Relaxed surfaces of Co2ZnGa4Ge (Pm)

Miller indices refer to the conventional cell with roughly a = 6.2 Å, b = 6.3 Å, c = 6.2 Å, beta = 90.6°. A slab's termination, or an adsorbate's site, needn't be the most stable one. Unless it was free, the lattice is the bulk crystal's, which may come from another functional.

A (111) slab (8 Co, 16 Ga, 4 Ge and 4 Zn atoms), relaxed in RPBE with the first 15 atoms held:
32
Lattice="9.0356 0 0 4.5163 7.816 0 0 0 20.6513" pbc="T T F"
Ge 4.454 7.229 8.797
Ga 2.314 1.321 8.935
Co 5.884 5.226 8.94
Zn 6.733 1.297 8.97
Co 3.139 5.174 9.015
Ga 4.586 3.116 9.275
Co 4.469 0.766 9.731
Ga 10.398 6.56 9.871
Ga 7.644 6.51 9.973
Ge 8.973 2.108 10.679
Zn 6.83 3.932 10.793
Ga 11.258 3.926 10.801
Ga 4.586 5.639 11.036
Ga 5.882 1.331 11.677
Ga 3.128 1.253 11.759
Ge 4.488 5.101 6.856
Zn 11.355 6.626 7.027
Ga 6.709 6.697 7.102
Ga 9.106 7.617 7.397
Ga 7.608 3.755 8.12
Ga 10.389 3.853 8.064
Co 9.082 1.812 8.497
Co 9.088 6.949 11.894
Co 10.332 2.691 12.527
Co 7.734 2.645 12.572
Ge 8.99 4.713 12.649
Ga 11.278 6.794 12.904
Zn 6.808 6.771 12.957
Ga 9.105 0.584 13.23
Co 4.453 5.938 13.305
Ga 6.034 4.139 13.431
Ga 2.988 4.068 13.521

A (111) slab (8 Co, 16 Ga, 4 Ge and 4 Zn atoms), relaxed in RPBE with the first 16 atoms held:
32
Lattice="9.0356 0 0 4.5163 7.816 0 0 0 20.6513" pbc="T T F"
Ge 4.488 5.101 5.606
Zn 11.355 6.626 5.777
Ga 6.709 6.697 5.852
Ga 9.106 7.617 6.147
Ga 10.389 3.853 6.814
Ga 7.608 3.755 6.87
Co 9.082 1.812 7.247
Ge 4.454 7.229 7.547
Ga 2.314 1.321 7.685
Zn 6.733 1.297 7.72
Co 5.884 5.226 7.69
Co 3.139 5.174 7.765
Ga 4.586 3.116 8.025
Co 4.469 0.766 8.481
Ga 10.398 6.56 8.621
Ga 7.644 6.51 8.723
Ge 8.996 2.149 9.467
Zn 6.809 3.978 9.573
Ga 11.307 3.994 9.625
Ga 4.59 5.662 9.787
Ga 5.918 1.232 10.595
Ga 3.079 1.138 10.693
Co 9.084 6.924 10.673
Co 10.342 2.676 11.316
Co 7.734 2.633 11.35
Ge 8.989 4.688 11.428
Ga 11.266 6.697 11.716
Zn 6.813 6.661 11.782
Ga 9.096 0.552 11.995
Co 4.453 5.888 12.068
Ga 6.007 4.073 12.203
Ga 3.014 4.003 12.329

A (111) slab (8 Co, 16 Ga, 4 Ge and 4 Zn atoms), relaxed in RPBE with the first 16 atoms held:
32
Lattice="9.0356 0 0 4.5163 7.816 0 0 0 20.6513" pbc="T T F"
Ga 2.988 4.068 5.881
Ga 6.034 4.139 5.971
Co 4.453 5.938 6.096
Ga 9.105 0.584 6.171
Zn 6.808 6.771 6.444
Ga 11.278 6.794 6.498
Co 7.734 2.645 6.83
Ge 8.99 4.713 6.753
Co 10.332 2.691 6.875
Co 9.088 6.949 7.508
Ga 3.128 1.253 7.642
Ga 5.882 1.331 7.725
Ga 4.586 5.639 8.365
Zn 6.83 3.932 8.609
Ga 11.258 3.926 8.6
Ge 8.973 2.108 8.723
Ga 7.585 6.507 9.375
Ga 10.504 6.591 9.429
Co 4.467 0.761 9.739
Ga 4.579 3.109 10.272
Co 3.149 5.154 10.404
Co 5.865 5.207 10.451
Ga 2.337 1.238 10.674
Zn 6.686 1.186 10.787
Co 9.079 1.825 10.934
Ge 4.437 7.236 10.905
Ga 7.581 3.718 11.26
Ga 10.399 3.831 11.335
Ga 9.101 7.48 12.004
Zn 11.3 6.424 12.445
Ga 6.745 6.52 12.359
Ge 4.49 4.948 12.607

A (111) slab with H added as an adsorbate (8 Co, 16 Ga, 4 Ge, 1 H and 4 Zn atoms), relaxed in RPBE with the first 16 atoms held:
33
Lattice="4.5163 7.816 0 -4.5193 7.816 0 0 0 20.6513" pbc="T T F"
Ge -0.031 12.917 5.606
Zn 2.319 6.626 5.777
Ga -2.327 6.697 5.852
Ga 0.07 7.617 6.147
Ga 1.354 3.853 6.814
Ga -1.428 3.755 6.87
Co 0.047 1.812 7.247
Ge -0.066 15.045 7.547
Ga -2.205 9.137 7.685
Zn 2.214 9.113 7.72
Co 1.365 13.042 7.69
Co -1.38 12.99 7.765
Ga 0.067 10.932 8.025
Co -0.051 8.582 8.481
Ga 1.363 6.56 8.621
Ga -1.391 6.51 8.723
Ge -0.041 2.175 9.46
Zn -2.233 3.972 9.565
Ga 2.282 3.97 9.607
Ga 0.07 13.517 9.796
Ga 1.399 9.049 10.594
Co 0.05 6.917 10.676
Ga -1.431 8.96 10.694
Co 1.32 2.687 11.322
Co -1.312 2.644 11.351
Ge -0.042 4.687 11.435
Zn -2.227 6.656 11.748
Ga 2.234 6.687 11.704
Ga 0.05 0.567 11.964
Co -0.06 13.744 12.15
Ga 1.467 11.89 12.212
Ga -1.495 11.838 12.346
H 0.081 14.178 13.6
